Relaxed structures: P63/mmc Pt2Si3(10-10) on Fm-3m Cu(110)

2 cells of Pt2Si3(10-10) on 10 of Cu(110), with [1-210] along [1-1-4]; the film is strained by +0.1% and −4.0% in the plane and +2.8% along its normal. The learned potential PET-MAD placed the film on the substrate, for up to three pairs of terminations. DFT then relaxed up to 6 Å on each side of the interface, with the rest of the substrate held and the rest of the film rigid, and the same atoms of each slab alone.

The interface (100 Cu, 32 Pt and 48 Si atoms), relaxed in r2SCAN+rVV10:
180
Lattice="2.5239 7.1388 0 -10.0957 7.1388 0 0 0 38.4" pbc="T T F"
Cu -1.258 1.783 6.534
Cu -6.306 5.352 6.534
Cu -3.782 5.352 6.534
Cu -1.258 5.352 6.534
Cu 1.266 5.352 6.534
Cu -8.83 8.921 6.534
Cu -6.306 8.921 6.534
Cu -3.782 8.921 6.534
Cu -1.258 8.922 6.534
Cu -6.306 12.491 6.534
Cu -5.044 3.568 7.67
Cu -2.52 3.568 7.67
Cu 0.004 3.568 7.67
Cu -10.092 7.137 7.67
Cu -7.568 7.137 7.67
Cu -5.044 7.137 7.67
Cu -2.52 7.137 7.67
Cu 0.004 7.137 7.67
Cu -7.568 10.706 7.67
Cu -5.044 10.706 7.67
Cu -1.257 1.785 8.967
Cu -6.305 5.354 8.967
Cu -3.781 5.354 8.967
Cu -1.257 5.354 8.967
Cu 1.267 5.354 8.967
Cu -8.829 8.924 8.967
Cu -6.305 8.924 8.967
Cu -3.781 8.924 8.967
Cu -1.257 8.924 8.967
Cu -6.305 12.493 8.967
Cu -5.046 3.569 10.202
Cu -2.523 3.569 10.202
Cu 0.001 3.569 10.202
Cu -10.094 7.139 10.202
Cu -7.57 7.139 10.202
Cu -5.046 7.139 10.202
Cu -2.523 7.139 10.202
Cu 0.001 7.139 10.202
Cu -7.57 10.708 10.202
Cu -5.046 10.708 10.202
Cu -1.262 1.785 11.44
Cu -6.31 5.354 11.44
Cu -3.786 5.354 11.44
Cu -1.262 5.354 11.44
Cu 1.262 5.354 11.44
Cu -8.834 8.924 11.44
Cu -6.31 8.924 11.44
Cu -3.786 8.924 11.44
Cu -1.262 8.924 11.44
Cu -6.31 12.493 11.44
Cu -2.513 7.147 12.647
Cu -2.535 10.706 12.649
Cu -2.504 3.563 12.67
Cu 0.021 3.559 12.739
Cu 0.025 7.133 12.701
Cu -5.067 7.151 12.679
Cu -5.067 10.721 12.709
Cu -10.083 7.129 12.761
Cu -7.586 7.15 12.751
Cu -7.574 10.72 12.765
Cu -6.327 5.369 13.944
Cu -3.786 5.362 13.86
Cu -1.238 5.351 13.918
Cu -3.806 8.93 13.902
Cu -1.235 8.927 13.9
Cu -1.219 1.779 13.991
Cu 1.281 5.356 14.033
Cu -8.824 8.927 14.046
Cu -6.343 8.936 14.005
Cu -6.314 12.495 14.054
Cu -2.499 3.552 15.126
Cu -2.5 7.154 15.058
Cu -2.534 10.71 15.062
Cu -5.068 7.174 15.15
Cu 0.055 7.179 15.196
Cu -5.083 10.677 15.215
Cu 0.025 3.563 15.295
Cu -7.582 7.152 15.334
Cu -10.05 7.147 15.367
Cu -7.59 10.716 15.387
Cu -3.773 5.376 16.267
Cu -6.36 5.35 16.414
Cu -1.189 5.378 16.362
Cu -3.764 8.931 16.401
Cu -1.252 8.916 16.4
Cu -1.191 1.777 16.61
Cu 1.327 5.42 16.613
Cu -6.374 8.94 16.642
Cu -8.828 8.929 16.653
Cu -6.331 12.449 16.689
Cu -4.909 3.669 17.433
Cu -2.604 7.06 17.449
Cu -2.366 3.64 17.521
Cu -5.171 7.103 17.569
Cu -0.102 7.157 17.652
Cu -4.91 10.645 17.663
Cu 0.208 3.706 17.819
Cu -7.741 7.061 17.909
Cu 2.393 7.166 18.121
Cu -7.43 10.685 18.183
Si -3.752 5.387 18.724
Si -2.511 8.946 18.759
Si -1.03 2.266 19.16
Si -6.536 8.496 19.295
Si -5.584 12.072 19.341
Si 0.608 5.856 19.424
Pt -1.68 6.734 19.797
Pt -3.307 11.187 19.762
Pt -3.23 3.189 19.852
Pt -4.291 7.586 19.902
Pt 0.51 3.709 20.493
Pt -8.057 6.967 20.665
Pt 1.924 7.532 20.745
Si -1.625 4.625 20.837
Pt -6.907 10.494 20.813
Si -5.872 6.118 20.85
Si -0.31 8.265 20.91
Si -4.681 9.687 20.896
Si -4.483 3.636 21.917
Si -2.919 7.166 21.938
Si -8.71 9.001 21.925
Si -7.343 12.621 21.925
Si -0.079 4.187 22.855
Si -7.291 6.623 22.935
Si 1.156 7.806 23.003
Si -6.029 10.166 23.026
Pt -2.392 5.03 23.118
Pt -4.995 5.769 23.102
Pt -3.734 9.336 23.113
Pt -1.139 8.615 23.158
Pt 0.069 2.173 24.208
Pt 1.3 5.7 24.167
Pt -7.439 8.649 24.238
Pt -6.15 12.265 24.226
Si -2.168 2.967 24.281
Si -0.924 6.501 24.271
Si -5.196 7.844 24.276
Si -3.926 11.431 24.273
Si -3.684 5.417 25.297
Si -2.422 8.986 25.297
Si -9.36 7.2 25.469
Si -8.098 10.77 25.469
Si -0.727 2.5 26.515
Pt -3.011 3.259 26.516
Pt -5.607 4.006 26.511
Si 0.535 6.069 26.515
Pt -1.749 6.828 26.516
Pt -4.345 7.575 26.511
Si -6.629 8.331 26.51
Si -5.367 11.901 26.51
Pt -0.559 0.427 27.724
Pt 0.703 3.996 27.724
Si -1.579 4.766 27.714
Si -5.779 6.068 27.709
Pt -8.064 6.836 27.714
Si -0.317 8.335 27.714
Si -4.517 9.637 27.709
Pt -6.802 10.405 27.714
Si -4.315 3.628 28.803
Si -3.053 7.198 28.803
Si -8.722 8.986 28.91
Si -7.46 12.556 28.91
Pt -2.388 5.026 29.933
Pt -4.981 5.799 29.929
Pt -1.126 8.596 29.933
Pt -3.72 9.368 29.929
Si -0.107 4.287 29.964
Si -7.259 6.535 29.954
Si 1.155 7.857 29.964
Si -5.997 10.105 29.954
Si -2.193 2.963 31.096
Si -0.931 6.533 31.096
Si -5.167 7.861 31.097
Si -3.905 11.43 31.097
Pt 0.062 2.23 31.169
Pt 1.324 5.8 31.169
Pt -7.425 8.589 31.158
Pt -6.163 12.158 31.158
Si -9.356 7.191 31.962
Si -8.094 10.76 31.962

The strained slab of P63/mmc Pt2Si3(10-10) alone (32 Pt and 48 Si atoms), relaxed in r2SCAN+rVV10:
80
Lattice="2.5239 7.1388 0 -10.0957 7.1388 0 0 0 26.88" pbc="T T F"
Si -3.664 5.442 6.884
Si -2.402 9.011 6.884
Si -0.747 2.53 7.683
Pt -3.014 3.256 7.746
Pt -5.583 4.059 7.743
Si 0.515 6.099 7.683
Pt -1.752 6.825 7.746
Pt -4.321 7.629 7.743
Si -6.587 8.356 7.677
Si -5.325 11.925 7.677
Pt -0.533 0.458 8.903
Pt 0.729 4.028 8.903
Si -1.53 4.751 8.874
Si -5.805 6.134 8.868
Pt -8.063 6.858 8.897
Si -0.268 8.32 8.874
Si -4.543 9.703 8.868
Pt -6.802 10.427 8.897
Si -4.297 3.659 9.911
Si -3.035 7.229 9.911
Si -8.715 9.012 9.986
Si -7.453 12.581 9.986
Si -0.099 4.3 11.104
Pt -2.372 5.093 11.117
Pt -4.962 5.796 11.111
Si -7.236 6.589 11.098
Si 1.163 7.87 11.104
Pt -1.11 8.662 11.117
Pt -3.7 9.366 11.111
Si -5.973 10.158 11.098
Pt 0.085 2.223 12.298
Si -2.186 3.015 12.322
Pt 1.347 5.792 12.298
Si -0.924 6.585 12.322
Si -5.147 7.874 12.317
Pt -7.418 8.665 12.291
Si -3.885 11.443 12.317
Pt -6.156 12.235 12.291
Si -3.672 5.444 13.352
Si -2.41 9.014 13.352
Si -9.347 7.228 13.524
Si -8.085 10.797 13.524
Si -0.715 2.528 14.57
Pt -2.999 3.286 14.571
Pt -5.595 4.033 14.565
Si 0.547 6.097 14.57
Pt -1.737 6.856 14.571
Pt -4.333 7.603 14.565
Si -6.617 8.359 14.564
Si -5.355 11.928 14.564
Pt -0.547 0.454 15.778
Pt 0.715 4.024 15.778
Si -1.567 4.794 15.768
Si -5.767 6.096 15.763
Pt -8.052 6.864 15.768
Si -0.305 8.363 15.768
Si -4.505 9.665 15.763
Pt -6.79 10.433 15.768
Si -4.303 3.656 16.858
Si -3.041 7.225 16.858
Si -8.71 9.014 16.965
Si -7.448 12.583 16.965
Si -0.095 4.315 18.018
Pt -2.375 5.054 17.988
Pt -4.969 5.827 17.984
Si -7.247 6.563 18.008
Si 1.167 7.885 18.018
Pt -1.113 8.623 17.988
Pt -3.707 9.396 17.984
Si -5.985 10.132 18.008
Pt 0.074 2.258 19.224
Si -2.181 2.991 19.151
Pt 1.336 5.827 19.224
Si -0.919 6.561 19.151
Si -5.155 7.888 19.152
Pt -7.413 8.617 19.213
Si -3.893 11.458 19.152
Pt -6.151 12.186 19.213
Si -9.344 7.219 20.016
Si -8.082 10.788 20.016
